Relaxed structures: I-42d CuInS2(110) on Fm-3m K2O(110)

2 cells of CuInS2(110) on 3 of K2O(110), with [1-10] along [1-1-2]; the film is strained by −0.2% and −1.2% in the plane and +0.9% along its normal. The learned potential PET-MAD placed the film on the substrate, for up to three pairs of terminations. DFT then relaxed up to 6 Å on each side of the interface, with the rest of the substrate held and the rest of the film rigid, and the same atoms of each slab alone.

The interface (24 Cu, 24 In, 54 K, 27 O and 48 S atoms), relaxed in r2SCAN+rVV10:
177
Lattice="4.477 6.3315 0 -8.9541 6.3315 0 0 0 56" pbc="T T F"
K -6.712 4.839 6.883
K -2.235 4.839 6.883
K 2.242 4.839 6.883
K -6.715 7.825 6.885
K -2.237 7.825 6.885
K 2.24 7.825 6.885
O -4.48 6.33 7.162
O -0.002 6.33 7.162
O 4.475 6.33 7.162
O -2.243 3.165 9.076
O 2.234 3.165 9.076
O -2.243 9.497 9.076
K -0.002 1.598 9.209
K -4.476 4.733 9.213
K 0.001 4.733 9.213
K -4.479 7.929 9.209
K -0.002 7.929 9.209
K -4.476 11.064 9.213
O 0 0 11.425
K -2.239 1.583 11.425
K -6.716 4.749 11.425
K -2.239 4.749 11.425
K 2.239 4.749 11.425
O -4.477 6.332 11.425
O 0 6.332 11.425
K -6.716 7.914 11.425
K -2.239 7.914 11.425
K 0 1.583 13.663
O -2.239 3.166 13.663
O 2.239 3.166 13.663
K -4.477 4.749 13.663
K 0 4.749 13.663
K -4.477 7.914 13.663
K 0 7.914 13.663
O -2.239 9.497 13.663
K -4.477 11.08 13.663
O 0 0 15.902
K -2.239 1.583 15.902
K -6.716 4.749 15.902
K -2.239 4.749 15.902
K 2.239 4.749 15.902
O -4.477 6.332 15.902
O 0 6.332 15.902
K -6.716 7.914 15.902
K -2.239 7.914 15.902
K 0 1.583 18.14
O -2.239 3.166 18.14
O 2.239 3.166 18.14
K -4.477 4.749 18.14
K 0 4.749 18.14
K -4.477 7.914 18.14
K 0 7.914 18.14
O -2.239 9.497 18.14
K -4.477 11.08 18.14
O -0.008 6.345 20.172
K -2.309 4.769 20.347
K 2.222 4.769 20.259
K -2.135 1.583 20.384
K -2.386 7.922 20.406
O -4.468 12.63 20.442
K -6.598 4.761 20.486
O -4.459 6.334 20.507
K -6.66 7.88 20.501
K 0.002 4.701 22.211
K -0.039 8.112 22.156
K -4.575 10.964 22.413
O -2.15 3.192 22.573
O -6.676 9.389 22.72
K 0.04 1.581 22.838
O -2.295 9.655 22.805
K -4.267 4.787 22.989
K -4.384 7.912 23.141
O 0.196 6.457 23.931
K 2.041 4.868 24.613
K 1.855 8.124 24.726
K -1.374 4.799 24.998
K -2.963 11.005 24.991
K -1.482 7.969 25.078
O -3.486 6.224 25.156
O 4.093 6.47 25.378
K -7.229 8.115 26.025
In -3.908 6.43 27.103
S -3.862 9.002 27.198
S 0.859 5.933 27.255
In 3.278 6.556 27.255
S -1.256 2.773 27.375
S -6.185 5.668 27.477
Cu -1.906 9.857 27.999
Cu 0.576 3.939 28.087
S -2.56 5.904 29.225
Cu -0.289 6.386 29.161
S -0.433 8.737 29.214
In -2.636 3.434 29.308
S -7.116 8.833 29.284
Cu -7.056 6.518 29.392
In -4.811 9.747 29.371
S -4.769 12.208 29.474
S 0.781 5.849 31.141
S -5.834 5.854 31.194
Cu -3.631 6.527 31.169
In 0.701 3.385 31.32
Cu 2.951 6.554 31.276
In -1.47 9.712 31.275
S -1.608 2.51 31.381
S -3.773 8.815 31.41
S -2.672 5.68 33.113
S -4.911 12.011 33.113
Cu -2.604 3.39 33.231
In -7.067 6.547 33.229
In -0.352 6.547 33.229
Cu -4.842 9.721 33.231
S -7.025 9.025 33.347
S -0.309 9.025 33.347
S -1.426 2.693 35.075
S -3.665 9.025 35.075
Cu 0.755 3.391 35.194
In -3.71 6.547 35.191
In 3.006 6.547 35.191
Cu -1.483 9.723 35.194
S -6.031 5.681 35.309
S 0.685 5.681 35.309
S -7.149 8.846 37.036
S -0.434 8.846 37.036
In -2.59 3.382 37.153
Cu -7.081 6.555 37.155
Cu -0.365 6.555 37.155
In -4.829 9.713 37.153
S -2.548 5.859 37.271
S -4.786 12.191 37.271
S -5.903 5.859 38.998
S 0.812 5.859 38.998
In 0.767 3.381 39.115
Cu -3.722 6.557 39.118
Cu 2.994 6.557 39.118
In -1.471 9.713 39.115
S -1.554 2.515 39.232
S -3.792 8.847 39.232
S -2.672 5.68 40.96
S -4.911 12.011 40.96
Cu -2.604 3.39 41.079
In -7.067 6.547 41.077
In -0.352 6.547 41.077
Cu -4.842 9.721 41.079
S -7.025 9.025 41.195
S -0.309 9.025 41.195
S -1.426 2.693 42.922
S -3.665 9.025 42.922
Cu 0.755 3.391 43.041
In -3.71 6.547 43.039
In 3.006 6.547 43.039
Cu -1.483 9.723 43.041
S -6.031 5.681 43.156
S 0.685 5.681 43.156
S -7.159 8.861 44.881
S -0.444 8.861 44.881
In -2.594 3.361 44.999
Cu -7.083 6.571 45.005
Cu -0.367 6.57 45.005
In -4.833 9.693 44.999
S -2.546 5.841 45.122
S -4.784 12.173 45.122
S -5.824 5.914 46.817
S 0.891 5.914 46.817
S -1.503 2.454 47.032
In 0.768 3.468 46.956
S -3.742 8.786 47.032
In -1.471 9.8 46.956
Cu -3.54 6.435 47.134
Cu 3.176 6.435 47.134
Cu -2.892 3.627 48.318
Cu -5.131 9.958 48.318
In -7.519 6.708 48.405
In -0.803 6.708 48.405
S 1.887 2.698 49.007
S -0.352 9.03 49.007
S -2.795 5.668 49.137
S 3.921 5.668 49.137

The strained slab of I-42d CuInS2(110) alone (24 Cu, 24 In and 48 S atoms), relaxed in r2SCAN+rVV10:
96
Lattice="4.477 6.3315 0 -8.9541 6.3315 0 0 0 35.84" pbc="T T F"
S -6.158 5.655 6.921
S 0.557 5.655 6.921
S -1.46 2.7 7.036
S -3.698 9.031 7.036
In -4.156 6.704 7.623
In 2.56 6.704 7.622
Cu 0.475 3.613 7.716
Cu -1.763 9.944 7.716
Cu -6.907 6.452 8.908
Cu -0.192 6.452 8.908
S -7.101 8.79 9.024
S -0.385 8.79 9.024
In -2.589 3.469 9.094
In -4.827 9.8 9.094
S -2.465 5.923 9.226
S -4.704 12.254 9.226
S -5.892 5.851 10.924
S 0.824 5.851 10.924
In 0.761 3.37 11.061
Cu -3.709 6.573 11.05
Cu 3.006 6.573 11.05
In -1.477 9.702 11.061
S -1.565 2.53 11.171
S -3.803 8.862 11.171
S -2.665 5.683 12.899
S -4.904 12.015 12.899
Cu -2.597 3.393 13.018
In -7.06 6.551 13.015
In -0.345 6.551 13.015
Cu -4.836 9.724 13.018
S -7.018 9.028 13.133
S -0.302 9.028 13.133
S -1.419 2.696 14.861
S -3.658 9.028 14.861
Cu 0.762 3.395 14.98
In -3.703 6.55 14.978
In 3.013 6.55 14.978
Cu -1.477 9.726 14.98
S -6.024 5.684 15.095
S 0.691 5.684 15.095
S -7.142 8.849 16.823
S -0.427 8.849 16.823
In -2.583 3.385 16.939
Cu -7.074 6.559 16.941
Cu -0.358 6.559 16.941
In -4.822 9.716 16.939
S -2.541 5.862 17.057
S -4.779 12.194 17.057
S -5.897 5.862 18.785
S 0.819 5.862 18.785
In 0.774 3.384 18.901
Cu -3.715 6.56 18.904
Cu 3.001 6.56 18.904
In -1.465 9.716 18.901
S -1.547 2.519 19.019
S -3.786 8.85 19.019
S -2.665 5.683 20.747
S -4.904 12.015 20.747
Cu -2.597 3.393 20.865
In -7.06 6.551 20.863
In -0.345 6.551 20.863
Cu -4.836 9.724 20.865
S -7.018 9.028 20.981
S -0.302 9.028 20.981
S -1.419 2.696 22.708
S -3.658 9.028 22.708
Cu 0.762 3.395 22.828
In -3.703 6.55 22.825
In 3.013 6.55 22.825
Cu -1.477 9.726 22.828
S -6.024 5.684 22.942
S 0.691 5.684 22.942
S -7.152 8.864 24.667
S -0.437 8.864 24.667
In -2.587 3.365 24.785
Cu -7.076 6.574 24.791
Cu -0.36 6.574 24.791
In -4.826 9.696 24.785
S -2.539 5.845 24.908
S -4.777 12.176 24.908
S -5.818 5.917 26.604
S 0.898 5.917 26.604
In 0.775 3.472 26.743
In -1.464 9.803 26.743
S -1.497 2.458 26.819
S -3.735 8.789 26.819
Cu -3.533 6.438 26.92
Cu 3.183 6.438 26.92
Cu -2.885 3.63 28.104
Cu -5.124 9.962 28.104
In -7.512 6.711 28.192
In -0.796 6.711 28.192
S 1.893 2.702 28.793
S -0.345 9.033 28.793
S -2.788 5.672 28.924
S 3.928 5.672 28.924
